Relaxed structures from a DFT study of an adatom of Na on free-standing monolayer 2H-WSe2

They can include metastable forms and reference structures, such as a clean host or a free molecule. Learned potentials proposed many of the starting structures, and made any amorphous part.

A slab (NaSe162W81, charge +1), relaxed in r2SCAN+rVV10:
244
Lattice="29.6926 0 0 -14.8463 25.7145 0 0 0 19" pbc="T T F"
Se 9.894 1.906 6.742
Se 13.195 1.906 6.731
Se 16.497 1.906 6.731
Se 19.799 1.906 6.743
Se 8.246 4.76 6.745
Se 11.545 4.762 6.732
Se 14.846 4.762 6.727
Se 18.147 4.762 6.732
Se 21.447 4.76 6.746
Se 6.598 7.615 6.742
Se 9.897 7.618 6.732
Se 13.196 7.619 6.726
Se 16.496 7.619 6.726
Se 19.796 7.618 6.732
Se 23.095 7.615 6.743
Se -4.949 10.472 6.735
Se -1.65 10.469 6.738
Se 1.65 10.469 6.738
Se 4.949 10.472 6.735
Se 8.248 10.474 6.731
Se 11.547 10.476 6.727
Se 14.846 10.477 6.726
Se 18.145 10.476 6.727
Se 21.444 10.474 6.731
Se -6.601 13.332 6.729
Se -3.301 13.33 6.727
Se 0 13.329 6.727
Se 3.301 13.33 6.727
Se 6.601 13.332 6.729
Se 9.9 13.334 6.731
Se 13.198 13.335 6.732
Se 16.495 13.335 6.732
Se 19.793 13.334 6.731
Se -8.252 16.192 6.735
Se -4.953 16.191 6.727
Se -1.651 16.19 6.723
Se 1.651 16.19 6.723
Se 4.953 16.191 6.727
Se 8.252 16.192 6.735
Se 11.55 16.193 6.743
Se 14.846 16.193 6.746
Se 18.142 16.193 6.742
Se 0 19.05 6.723
Se -6.605 19.051 6.738
Se -3.303 19.05 6.727
Se 3.303 19.05 6.727
Se 6.605 19.051 6.738
Se -4.955 21.909 6.738
Se -1.652 21.908 6.727
Se 1.652 21.908 6.727
Se 4.955 21.909 6.738
Se -3.303 24.765 6.735
Se 0 24.765 6.729
Se 3.303 24.765 6.735
Se 0 1.904 6.8
Se 3.301 1.904 6.781
Se 6.596 1.905 6.762
Se 23.099 1.906 6.763
Se 26.394 1.905 6.782
Se -1.651 4.756 6.774
Se 1.651 4.756 6.774
Se 4.948 4.757 6.762
Se 24.745 4.758 6.763
Se -3.299 7.613 6.752
Se 0 7.61 6.756
Se 3.299 7.612 6.751
Se 13.199 19.05 6.763
Se -9.903 19.051 6.752
Se 9.903 19.051 6.751
Se 16.493 19.05 6.763
Se -11.552 21.906 6.774
Se -8.255 21.91 6.757
Se 8.256 21.91 6.757
Se 11.553 21.906 6.774
Se 14.847 21.903 6.781
Se -13.196 24.761 6.8
Se -9.901 24.766 6.774
Se -6.603 24.765 6.752
Se 6.605 24.766 6.752
Se 9.903 24.766 6.775
Se 13.198 24.761 6.801
W 6.605 0.002 8.429
W 9.901 0.002 8.408
W 13.197 0.001 8.396
W 16.495 0.001 8.396
W 19.793 0.001 8.408
W 23.09 0.002 8.43
W 4.956 2.86 8.437
W 8.253 2.86 8.416
W 11.549 2.859 8.4
W 14.846 2.859 8.394
W 18.143 2.859 8.4
W 21.441 2.86 8.416
W 24.739 2.861 8.438
W -3.303 5.718 8.429
W 0 5.714 8.434
W 3.304 5.718 8.429
W 6.603 5.717 8.416
W 9.901 5.716 8.402
W 13.198 5.715 8.393
W 16.495 5.715 8.393
W 19.792 5.716 8.402
W 23.09 5.717 8.416
W -4.951 8.573 8.408
W -1.651 8.572 8.414
W 1.651 8.572 8.413
W 4.952 8.572 8.408
W 8.251 8.572 8.4
W 11.549 8.572 8.393
W 14.846 8.572 8.391
W 18.144 8.572 8.393
W 21.442 8.572 8.4
W -6.6 11.429 8.396
W -3.3 11.429 8.398
W 0 11.428 8.399
W 3.3 11.429 8.398
W 6.6 11.429 8.396
W 9.899 11.428 8.394
W 13.197 11.427 8.393
W 16.495 11.427 8.393
W 19.794 11.428 8.394
W -8.249 14.284 8.396
W -4.95 14.285 8.392
W -1.65 14.286 8.389
W 1.65 14.286 8.389
W 4.95 14.285 8.392
W 8.249 14.284 8.396
W 11.548 14.283 8.4
W 14.846 14.283 8.402
W 18.145 14.283 8.4
W -9.898 17.14 8.408
W -6.599 17.142 8.398
W -3.3 17.143 8.389
W 0 17.143 8.386
W 3.3 17.143 8.389
W 6.599 17.142 8.398
W 9.897 17.14 8.408
W 13.197 17.137 8.416
W 16.496 17.137 8.416
W -11.546 19.994 8.429
W -8.248 19.999 8.414
W -4.949 20 8.398
W -1.65 20.001 8.389
W 1.65 20.001 8.389
W 4.949 20 8.399
W 8.248 19.999 8.414
W 11.546 19.994 8.429
W 14.846 19.992 8.438
W -9.897 22.857 8.435
W -6.597 22.859 8.414
W -3.299 22.858 8.398
W 0 22.858 8.392
W 3.299 22.858 8.398
W 6.598 22.859 8.414
W 9.898 22.857 8.435
W 0 -0.001 8.46
W 3.312 0.008 8.452
W 26.382 0.008 8.452
W 1.664 2.863 8.451
W 28.031 2.865 8.452
W 13.198 22.842 8.452
W 16.496 22.841 8.452
Se 0.001 1.931 10.108
Se 3.318 1.915 10.114
Se 6.617 1.909 10.093
Se 9.909 1.907 10.074
Se 13.201 1.906 10.062
Se 16.492 1.906 10.062
Se 19.784 1.907 10.073
Se 23.078 1.909 10.093
Se 26.377 1.915 10.115
Se -1.658 4.782 10.104
Se 1.658 4.781 10.103
Se 4.962 4.774 10.092
Se 8.259 4.768 10.077
Se 11.554 4.765 10.064
Se 14.846 4.764 10.059
Se 18.139 4.765 10.064
Se 21.434 4.768 10.077
Se 24.731 4.775 10.093
Se -3.305 7.633 10.082
Se 0 7.632 10.085
Se 3.305 7.632 10.082
Se 6.606 7.628 10.073
Se 9.903 7.623 10.064
Se 13.199 7.62 10.057
Se 16.494 7.62 10.057
Se 19.789 7.623 10.064
Se 23.087 7.628 10.073
Se -4.952 10.483 10.065
Se -1.651 10.485 10.068
Se 1.651 10.485 10.068
Se 4.952 10.483 10.065
Se 8.251 10.479 10.062
Se 11.549 10.475 10.059
Se 14.846 10.474 10.057
Se 18.144 10.475 10.059
Se 21.442 10.479 10.062
Se -6.598 13.334 10.059
Se -3.299 13.337 10.057
Se 0 13.338 10.057
Se 3.299 13.337 10.057
Se 6.598 13.334 10.059
Se 9.896 13.33 10.062
Se 13.196 13.326 10.064
Se 16.497 13.326 10.064
Se 19.796 13.33 10.062
Se -8.243 16.185 10.065
Se -4.945 16.189 10.057
Se -1.648 16.191 10.053
Se 1.648 16.191 10.053
Se 4.945 16.189 10.057
Se 8.243 16.185 10.065
Se 11.543 16.18 10.073
Se 14.846 16.177 10.077
Se 18.149 16.18 10.074
Se -9.889 19.036 10.082
Se -6.591 19.042 10.068
Se -3.295 19.045 10.057
Se 0 19.046 10.053
Se 3.295 19.045 10.057
Se 6.591 19.042 10.068
Se 9.888 19.035 10.082
Se 13.191 19.029 10.093
Se 16.5 19.03 10.093
Se -11.534 21.887 10.104
Se -8.236 21.899 10.085
Se -4.94 21.901 10.068
Se -1.647 21.903 10.057
Se 1.647 21.903 10.057
Se 4.94 21.901 10.068
Se 8.237 21.898 10.085
Se 11.534 21.887 10.104
Se 14.847 21.883 10.115
Se -13.172 24.747 10.108
Se 13.173 24.748 10.109
Se -9.876 24.759 10.104
Se -6.583 24.761 10.082
Se -3.292 24.761 10.065
Se 0 24.761 10.059
Se 3.292 24.761 10.065
Se 6.584 24.761 10.083
Se 9.877 24.759 10.104
Na 0.004 -0.002 12.277

A slab (NaSe72W36, charge -1, net moment 2 μB), relaxed in HSE06:
109
Lattice="19.7233 0 0 -9.8616 17.0809 0 0 0 19" pbc="T T F"
Se 0 1.891 6.694
Se 3.29 1.9 6.675
Se 6.574 1.901 6.68
Se 9.861 1.897 6.672
Se 13.149 1.901 6.68
Se 16.433 1.9 6.675
Se -1.643 4.739 6.686
Se 1.643 4.739 6.686
Se 4.933 4.743 6.68
Se 8.218 4.745 6.676
Se 11.505 4.745 6.676
Se 14.79 4.743 6.68
Se -3.288 7.592 6.678
Se 0 7.589 6.675
Se 3.288 7.592 6.678
Se 6.574 7.592 6.672
Se 9.861 7.591 6.676
Se 13.149 7.592 6.672
Se -4.931 10.438 6.678
Se -1.644 10.438 6.678
Se 1.644 10.438 6.678
Se 4.931 10.438 6.678
Se 8.22 10.438 6.68
Se 11.502 10.438 6.68
Se -6.579 13.288 6.686
Se -3.29 13.287 6.675
Se 0 13.286 6.678
Se 3.29 13.287 6.675
Se 6.579 13.288 6.686
Se 9.861 13.282 6.675
Se -8.224 16.136 6.694
Se -4.936 16.135 6.686
Se -1.643 16.132 6.678
Se 1.643 16.132 6.678
Se 4.936 16.134 6.686
Se 8.224 16.135 6.694
W 3.29 0.019 8.345
W 6.577 0.002 8.338
W 9.861 0.006 8.335
W 13.146 0.002 8.338
W 16.433 0.018 8.345
W 1.661 2.84 8.345
W 4.928 2.845 8.339
W 8.224 2.845 8.335
W 11.499 2.845 8.335
W 14.795 2.845 8.339
W 18.062 2.84 8.345
W 0 5.698 8.341
W 3.29 5.695 8.338
W 6.576 5.7 8.335
W 9.861 5.694 8.334
W 13.147 5.7 8.335
W 16.433 5.695 8.338
W -1.64 8.538 8.336
W 1.639 8.538 8.336
W 4.936 8.538 8.335
W 8.213 8.536 8.335
W 11.51 8.536 8.335
W 14.787 8.538 8.335
W -3.288 11.392 8.336
W 0 11.387 8.335
W 3.287 11.392 8.336
W 6.575 11.384 8.338
W 9.861 11.39 8.339
W 13.148 11.384 8.338
W -4.927 14.232 8.341
W -1.648 14.232 8.336
W 1.648 14.232 8.336
W 4.927 14.232 8.341
W 8.233 14.223 8.345
W 11.49 14.222 8.345
W 0 0 8.36
Se 0 1.913 10.009
Se 3.299 1.905 10.016
Se 6.579 1.901 9.994
Se 9.861 1.898 9.998
Se 13.144 1.901 9.994
Se 16.424 1.905 10.016
Se -1.647 4.75 9.997
Se 1.646 4.75 9.997
Se 4.936 4.747 9.995
Se 8.219 4.746 9.992
Se 11.504 4.746 9.992
Se 14.787 4.747 9.994
Se -3.289 7.594 9.994
Se 0 7.593 9.999
Se 3.289 7.594 9.994
Se 6.574 7.592 9.998
Se 9.861 7.59 9.992
Se 13.149 7.591 9.998
Se -4.93 10.436 9.994
Se -1.644 10.439 9.993
Se 1.643 10.439 9.993
Se 4.929 10.436 9.994
Se 8.219 10.433 9.995
Se 11.504 10.433 9.995
Se -6.572 13.28 9.997
Se -3.286 13.284 9.999
Se 0 13.285 9.993
Se 3.285 13.284 9.999
Se 6.571 13.28 9.997
Se 9.861 13.271 10.016
Se -8.205 16.124 10.009
Se -4.925 16.132 9.997
Se -1.641 16.132 9.994
Se 1.641 16.132 9.994
Se 4.925 16.132 9.997
Se 8.205 16.124 10.009
Na -9.858 17.078 12.328

A slab (NaSe72W36, charge -1), relaxed in HSE06:
109
Lattice="19.7233 0 0 -9.8616 17.0809 0 0 0 19" pbc="T T F"
Se 8.166 16.099 6.697
Se 1.649 4.748 6.848
Se -4.923 16.132 6.848
Se 0.032 1.837 6.932
Se 3.33 1.921 6.852
Se 6.594 1.9 6.864
Se 9.871 1.896 6.863
Se 13.149 1.896 6.858
Se 16.445 1.868 6.874
Se -1.637 4.718 6.864
Se 8.228 4.748 6.861
Se 11.513 4.745 6.864
Se 14.803 4.728 6.872
Se 4.944 4.757 6.865
Se -3.285 7.583 6.866
Se 0 7.581 6.869
Se 3.289 7.591 6.862
Se 6.579 7.597 6.863
Se 9.868 7.594 6.864
Se 13.152 7.591 6.864
Se -4.935 10.44 6.865
Se -1.646 10.435 6.862
Se 1.643 10.436 6.864
Se 4.928 10.438 6.86
Se 8.218 10.435 6.857
Se 11.498 10.451 6.871
Se -6.592 13.301 6.863
Se -3.294 13.287 6.868
Se 0 13.282 6.864
Se 3.289 13.284 6.858
Se 6.591 13.292 6.892
Se 9.842 13.303 6.872
Se -1.641 16.131 6.862
Se 1.644 16.126 6.86
Se 4.948 16.14 6.892
Se -8.252 16.186 6.931
W 13.127 0.013 8.525
W 3.369 0.06 8.525
W 11.512 2.846 8.525
W 14.78 2.826 8.53
W 18.071 2.84 8.533
W 1.738 2.885 8.526
W 4.956 2.859 8.525
W 8.235 2.851 8.523
W -3.274 5.684 8.527
W 0.003 5.676 8.527
W 3.283 5.697 8.525
W 6.588 5.702 8.523
W 9.868 5.695 8.524
W 13.156 5.693 8.526
W -4.931 8.538 8.525
W -1.644 8.539 8.525
W 1.647 8.538 8.524
W 4.93 8.543 8.523
W 8.222 8.543 8.524
W 11.51 8.543 8.525
W -6.575 11.4 8.526
W -3.288 11.384 8.524
W -0.004 11.383 8.523
W 3.285 11.39 8.524
W 6.577 11.358 8.525
W 9.838 11.383 8.529
W -4.942 14.242 8.526
W -1.642 14.234 8.523
W 1.647 14.228 8.524
W 4.918 14.224 8.529
W 11.496 14.227 8.531
W 8.224 14.35 8.534
W 9.613 16.934 8.543
W 6.682 17.023 8.534
W -3.285 17.071 8.524
W 0.003 17.075 8.523
Se 0.035 1.87 10.137
Se -8.222 16.172 10.137
Se 3.337 1.925 10.201
Se 6.597 1.899 10.183
Se 9.87 1.895 10.184
Se 13.143 1.896 10.195
Se 16.438 1.88 10.197
Se -1.639 4.729 10.193
Se 8.228 4.748 10.185
Se 11.511 4.744 10.185
Se 14.8 4.732 10.183
Se 1.652 4.756 10.203
Se 4.946 4.76 10.183
Se -3.285 7.586 10.185
Se 0.001 7.585 10.181
Se 3.29 7.593 10.185
Se 6.578 7.596 10.184
Se 9.867 7.593 10.185
Se 13.152 7.591 10.186
Se -4.933 10.44 10.184
Se -1.645 10.436 10.186
Se 1.642 10.436 10.183
Se 4.926 10.436 10.188
Se 8.215 10.431 10.195
Se 11.5 10.448 10.182
Se -6.584 13.294 10.191
Se -3.291 13.286 10.18
Se -0.001 13.282 10.183
Se 3.285 13.281 10.193
Se 6.582 13.281 10.166
Se 9.85 13.291 10.196
Se -4.916 16.13 10.202
Se -1.64 16.13 10.184
Se 1.641 16.126 10.188
Se 4.934 16.137 10.167
Se 8.142 16.084 10.387
Na 0.058 0.032 12.303

A slab (NaSe72W36, net moment 1 μB), relaxed in rev-vdW-DF2:
109
Lattice="19.8263 0 0 -9.9132 17.1701 0 0 0 19" pbc="T T F"
Se 0 1.898 6.668
Se 3.304 1.908 6.666
Se 6.609 1.911 6.663
Se 9.913 1.908 6.66
Se 13.217 1.91 6.663
Se 16.521 1.908 6.666
Se -1.653 4.763 6.67
Se 1.652 4.763 6.671
Se 4.959 4.768 6.663
Se 8.262 4.77 6.659
Se 11.564 4.77 6.659
Se 14.866 4.768 6.663
Se -3.305 7.63 6.665
Se 0 7.629 6.665
Se 3.304 7.631 6.665
Se 6.609 7.631 6.66
Se 9.913 7.63 6.659
Se 13.217 7.631 6.66
Se -4.957 10.493 6.665
Se -1.652 10.493 6.665
Se 1.652 10.493 6.665
Se 4.957 10.493 6.665
Se 8.263 10.491 6.663
Se 11.562 10.491 6.663
Se -6.615 13.357 6.67
Se -3.307 13.356 6.665
Se 0 13.354 6.665
Se 3.306 13.356 6.665
Se 6.614 13.357 6.671
Se 9.913 13.354 6.666
Se -8.269 16.221 6.668
Se -4.962 16.219 6.67
Se -1.653 16.216 6.665
Se 1.652 16.216 6.665
Se 4.962 16.22 6.67
Se 8.269 16.221 6.669
W 6.611 0.004 8.346
W 9.913 0.002 8.344
W 13.215 0.004 8.346
W 4.96 2.864 8.346
W 8.264 2.864 8.343
W 11.562 2.864 8.343
W 14.865 2.864 8.346
W 0 5.722 8.349
W 3.309 5.724 8.346
W 6.612 5.725 8.344
W 9.913 5.723 8.342
W 13.214 5.725 8.343
W 16.516 5.723 8.346
W -1.651 8.585 8.346
W 1.651 8.585 8.347
W 4.958 8.584 8.345
W 8.261 8.581 8.343
W 11.564 8.581 8.343
W 14.867 8.583 8.344
W -3.304 11.447 8.346
W 0 11.447 8.347
W 3.304 11.448 8.347
W 6.611 11.442 8.346
W 9.913 11.442 8.346
W 13.215 11.442 8.346
W -4.958 14.309 8.349
W -1.653 14.307 8.346
W 1.653 14.307 8.347
W 4.958 14.309 8.349
W 0 0 8.363
W 3.299 0.005 8.352
W 16.527 0.006 8.352
W 1.654 2.854 8.352
W 18.172 2.853 8.352
W 8.269 14.31 8.352
W 11.557 14.31 8.352
Se -0.001 1.918 10.046
Se 3.312 1.912 10.04
Se 6.613 1.912 10.027
Se 9.913 1.91 10.027
Se 13.213 1.912 10.027
Se 16.513 1.912 10.039
Se -1.657 4.773 10.028
Se 1.655 4.774 10.028
Se 4.962 4.771 10.027
Se 8.263 4.771 10.026
Se 11.563 4.771 10.026
Se 14.863 4.771 10.027
Se -3.306 7.632 10.026
Se 0 7.631 10.029
Se 3.306 7.632 10.026
Se 6.61 7.63 10.027
Se 9.913 7.628 10.026
Se 13.215 7.63 10.027
Se -4.957 10.491 10.026
Se -1.652 10.493 10.029
Se 1.652 10.493 10.029
Se 4.956 10.491 10.026
Se 8.262 10.486 10.027
Se 11.563 10.486 10.027
Se -6.607 13.349 10.028
Se 6.607 13.349 10.028
Se 9.913 13.345 10.039
Se -3.304 13.354 10.029
Se 0 13.354 10.029
Se 3.304 13.354 10.029
Se -8.252 16.211 10.045
Se -4.951 16.217 10.028
Se -1.651 16.217 10.026
Se 1.65 16.217 10.026
Se 4.951 16.217 10.028
Se 8.251 16.211 10.045
Na 9.909 17.168 12.341

A slab (NaSe162W81, net moment 1 μB), relaxed in r2SCAN+rVV10:
244
Lattice="29.6926 0 0 -14.8463 25.7145 0 0 0 19" pbc="T T F"
Se 0 1.908 6.803
Se 3.305 1.908 6.78
Se 6.6 1.907 6.779
Se 9.899 1.906 6.768
Se 13.197 1.906 6.763
Se 16.496 1.906 6.763
Se 19.794 1.906 6.767
Se 23.092 1.907 6.779
Se 26.386 1.909 6.779
Se -1.652 4.761 6.784
Se 1.651 4.761 6.785
Se 4.951 4.762 6.779
Se 8.249 4.763 6.769
Se 11.548 4.763 6.764
Se 14.846 4.763 6.763
Se 18.145 4.763 6.764
Se 21.443 4.763 6.769
Se 24.74 4.762 6.779
Se -3.301 7.619 6.772
Se 0 7.618 6.774
Se 3.3 7.619 6.772
Se 6.6 7.62 6.768
Se 9.898 7.62 6.764
Se 13.197 7.619 6.762
Se 16.496 7.619 6.762
Se 19.794 7.62 6.764
Se 23.093 7.62 6.768
Se -4.949 10.476 6.766
Se -1.65 10.476 6.767
Se 1.65 10.476 6.767
Se 4.949 10.476 6.766
Se 8.249 10.476 6.763
Se 11.548 10.476 6.763
Se 14.846 10.476 6.762
Se 18.145 10.476 6.763
Se 21.444 10.476 6.763
Se -6.599 13.333 6.763
Se -3.3 13.333 6.762
Se 0 13.333 6.763
Se 3.3 13.333 6.762
Se 6.599 13.333 6.763
Se 9.898 13.333 6.763
Se 13.197 13.332 6.764
Se 16.496 13.332 6.764
Se 19.795 13.333 6.763
Se -8.248 16.19 6.766
Se -4.949 16.19 6.762
Se -1.65 16.19 6.761
Se 1.65 16.19 6.761
Se 4.949 16.19 6.762
Se 8.248 16.19 6.766
Se 11.548 16.189 6.767
Se 14.846 16.188 6.769
Se 18.145 16.189 6.767
Se -9.898 19.046 6.772
Se -6.599 19.048 6.766
Se -3.3 19.048 6.763
Se 0 19.048 6.761
Se 3.3 19.048 6.763
Se 6.599 19.048 6.767
Se 9.897 19.047 6.772
Se 13.197 19.045 6.779
Se 16.494 19.045 6.779
Se -11.549 21.903 6.784
Se -8.249 21.905 6.774
Se -4.949 21.906 6.767
Se -1.65 21.905 6.762
Se 1.65 21.905 6.762
Se 4.949 21.906 6.766
Se 8.248 21.905 6.775
Se 11.549 21.903 6.785
Se 14.846 21.897 6.779
Se -13.194 24.761 6.803
Se -9.897 24.764 6.784
Se -6.598 24.763 6.772
Se -3.299 24.762 6.766
Se 0 24.763 6.763
Se 3.299 24.762 6.766
Se 6.597 24.763 6.772
Se 9.897 24.765 6.784
Se 13.194 24.761 6.804
W 6.605 0 8.442
W 9.901 0.001 8.433
W 13.198 0.001 8.428
W 16.495 0.001 8.428
W 19.791 0.003 8.433
W 23.087 0 8.442
W 4.951 2.858 8.447
W 8.256 2.861 8.436
W 11.55 2.858 8.43
W 14.846 2.858 8.427
W 18.143 2.858 8.43
W 21.437 2.861 8.436
W 24.741 2.858 8.447
W -3.303 5.72 8.442
W 0 5.719 8.445
W 3.302 5.72 8.442
W 6.605 5.719 8.436
W 9.901 5.716 8.43
W 13.198 5.716 8.427
W 16.495 5.716 8.427
W 19.792 5.716 8.43
W 23.087 5.719 8.436
W -4.951 8.574 8.433
W -1.651 8.575 8.435
W 1.65 8.575 8.435
W 4.951 8.574 8.433
W 8.25 8.573 8.43
W 11.549 8.572 8.427
W 14.846 8.572 8.426
W 18.144 8.572 8.427
W 21.442 8.573 8.43
W -6.6 11.429 8.428
W -3.299 11.431 8.429
W 0 11.429 8.43
W 3.299 11.431 8.429
W 6.6 11.429 8.428
W 9.898 11.428 8.427
W 13.197 11.427 8.427
W 16.495 11.427 8.427
W 19.794 11.428 8.427
W -8.248 14.285 8.428
W -4.949 14.286 8.427
W -1.65 14.287 8.426
W 1.65 14.287 8.426
W 4.949 14.286 8.427
W 8.248 14.285 8.428
W 11.547 14.283 8.43
W 14.846 14.282 8.43
W 18.146 14.283 8.43
W -6.597 17.142 8.429
W -3.299 17.142 8.426
W 0 17.143 8.425
W 3.299 17.142 8.426
W 6.597 17.142 8.429
W 9.898 17.138 8.433
W 13.196 17.134 8.436
W 16.496 17.134 8.436
W 19.794 17.138 8.433
W -11.544 19.994 8.442
W -8.246 19.998 8.435
W -4.948 20 8.43
W -1.649 20.001 8.426
W 1.649 20.001 8.426
W 4.948 20 8.429
W 8.245 19.998 8.435
W 11.543 19.994 8.442
W 14.846 19.997 8.447
W -9.894 22.854 8.445
W -6.595 22.856 8.435
W -3.297 22.857 8.429
W 0 22.857 8.427
W 3.297 22.857 8.429
W 6.595 22.856 8.435
W 9.893 22.855 8.445
W 0 0 8.459
W 3.315 0.019 8.453
W 26.377 0.019 8.453
W 1.674 2.861 8.453
W 28.018 2.861 8.452
W 13.205 22.833 8.453
W 16.487 22.834 8.452
Se -0.001 1.933 10.106
Se 3.316 1.914 10.124
Se 6.612 1.908 10.104
Se 9.905 1.906 10.097
Se 13.199 1.905 10.093
Se 16.494 1.905 10.093
Se 19.787 1.906 10.098
Se 23.081 1.908 10.104
Se 26.376 1.915 10.123
Se -1.657 4.776 10.108
Se 1.656 4.776 10.108
Se 4.958 4.772 10.104
Se 8.255 4.766 10.099
Se 11.551 4.764 10.093
Se 14.846 4.763 10.091
Se 18.141 4.764 10.093
Se 21.437 4.766 10.099
Se 24.734 4.772 10.104
Se -3.303 7.628 10.101
Se 0 7.629 10.102
Se 3.303 7.629 10.101
Se 6.604 7.625 10.097
Se 9.901 7.622 10.093
Se 13.198 7.62 10.092
Se 16.495 7.62 10.092
Se 19.791 7.622 10.093
Se 23.089 7.625 10.097
Se -4.95 10.481 10.094
Se -1.651 10.482 10.096
Se 1.651 10.482 10.096
Se 4.951 10.481 10.094
Se 8.25 10.478 10.093
Se 11.548 10.476 10.091
Se 14.846 10.475 10.092
Se 18.144 10.476 10.091
Se 21.443 10.478 10.093
Se -6.598 13.334 10.092
Se -3.299 13.336 10.092
Se 0 13.336 10.091
Se 3.299 13.336 10.092
Se 6.598 13.334 10.092
Se 9.897 13.331 10.093
Se 13.196 13.329 10.093
Se 16.497 13.329 10.093
Se 19.796 13.331 10.093
Se -8.245 16.187 10.094
Se -4.947 16.19 10.092
Se -1.649 16.191 10.09
Se 1.649 16.191 10.09
Se 4.947 16.19 10.092
Se 8.245 16.187 10.094
Se 11.544 16.183 10.098
Se 14.846 16.182 10.099
Se 18.148 16.183 10.098
Se -9.891 19.039 10.101
Se -6.594 19.044 10.095
Se -3.297 19.046 10.091
Se 0 19.047 10.09
Se 3.297 19.046 10.091
Se 6.594 19.044 10.095
Se 9.891 19.039 10.101
Se 13.192 19.034 10.104
Se 16.499 19.034 10.104
Se -11.539 21.892 10.108
Se -8.239 21.899 10.102
Se -4.943 21.903 10.096
Se -1.648 21.904 10.092
Se 1.648 21.904 10.092
Se 4.943 21.903 10.095
Se 8.239 21.9 10.102
Se 11.538 21.892 10.108
Se 14.846 21.885 10.124
Se -13.172 24.748 10.106
Se 13.172 24.748 10.106
Se -9.882 24.76 10.108
Se -6.588 24.761 10.101
Se -3.294 24.761 10.094
Se 0 24.762 10.092
Se 3.294 24.761 10.094
Se 6.588 24.761 10.101
Se 9.882 24.761 10.108
Na -0.001 -0.001 12.239

A slab (NaSe72W36, charge -1), relaxed in rev-vdW-DF2:
109
Lattice="19.8263 0 0 -9.9132 17.1701 0 0 0 19" pbc="T T F"
Se 0.001 1.884 6.634
Se 6.608 1.913 6.638
Se 9.913 1.91 6.637
Se 13.218 1.912 6.638
Se -1.652 4.757 6.65
Se 1.652 4.757 6.649
Se 4.961 4.767 6.638
Se 8.264 4.771 6.633
Se 11.563 4.771 6.633
Se 14.866 4.767 6.638
Se -3.304 7.629 6.64
Se 0 7.627 6.64
Se 3.305 7.629 6.64
Se 6.611 7.63 6.637
Se 9.913 7.628 6.633
Se 13.216 7.63 6.637
Se -4.958 10.494 6.64
Se -1.65 10.494 6.636
Se 1.651 10.494 6.636
Se 4.959 10.494 6.64
Se 8.265 10.491 6.638
Se 11.561 10.491 6.638
Se -6.619 13.362 6.65
Se -3.308 13.357 6.641
Se 0 13.353 6.636
Se 3.309 13.357 6.641
Se 6.62 13.362 6.65
Se -8.281 16.228 6.634
Se -4.967 16.222 6.649
Se -1.654 16.217 6.64
Se 1.654 16.217 6.64
Se 4.968 16.223 6.649
Se 8.282 16.228 6.633
Se 3.301 1.906 6.65
Se 16.527 1.905 6.65
Se 9.913 13.36 6.65
W -0.001 -0.001 8.349
W 6.612 0.008 8.322
W 9.914 -0.001 8.319
W 13.215 0.008 8.322
W -1.634 2.844 8.332
W 1.635 2.845 8.331
W 4.968 2.868 8.321
W 8.262 2.868 8.319
W 11.565 2.868 8.319
W 14.859 2.868 8.321
W 0 5.717 8.325
W 3.313 5.722 8.322
W 6.614 5.721 8.319
W 9.913 5.723 8.318
W 13.212 5.721 8.319
W 16.514 5.722 8.322
W -4.955 8.586 8.319
W -1.652 8.589 8.32
W 1.653 8.588 8.321
W 4.956 8.586 8.319
W 8.266 8.582 8.319
W 11.561 8.582 8.319
W -3.301 11.445 8.321
W 0 11.447 8.32
W 3.302 11.445 8.321
W 6.615 11.44 8.322
W 9.913 11.434 8.321
W 13.212 11.44 8.322
W -8.267 14.333 8.332
W -4.962 14.312 8.325
W -1.649 14.307 8.321
W 1.65 14.307 8.321
W 4.963 14.312 8.325
W 8.267 14.334 8.332
W -6.632 17.163 8.331
W 6.634 17.162 8.332
Se 0.001 1.91 10.046
Se 3.309 1.91 10.016
Se 6.612 1.915 10.005
Se 9.913 1.911 10.003
Se 13.215 1.915 10.004
Se 16.518 1.91 10.016
Se -1.655 4.771 10.004
Se 1.656 4.771 10.005
Se 4.964 4.769 10.004
Se 8.265 4.772 10.004
Se 11.561 4.772 10.004
Se 14.863 4.769 10.004
Se -3.305 7.632 10
Se 0 7.63 10.003
Se 3.305 7.632 10
Se 6.612 7.63 10.003
Se 9.913 7.627 10.004
Se 13.215 7.63 10.002
Se -4.956 10.492 10
Se -1.65 10.494 10.005
Se 1.65 10.494 10.004
Se 4.957 10.492 10
Se 8.265 10.487 10.004
Se 11.562 10.487 10.004
Se -6.609 13.351 10.004
Se -3.305 13.355 10.003
Se 0 13.352 10.004
Se 3.306 13.355 10.003
Se 6.609 13.351 10.005
Se 9.913 13.35 10.016
Se -8.259 16.216 10.046
Se -4.953 16.218 10.005
Se -1.651 16.217 10
Se 1.652 16.217 10
Se 4.954 16.219 10.005
Se 8.26 16.216 10.048
Na 0.001 0 12.367
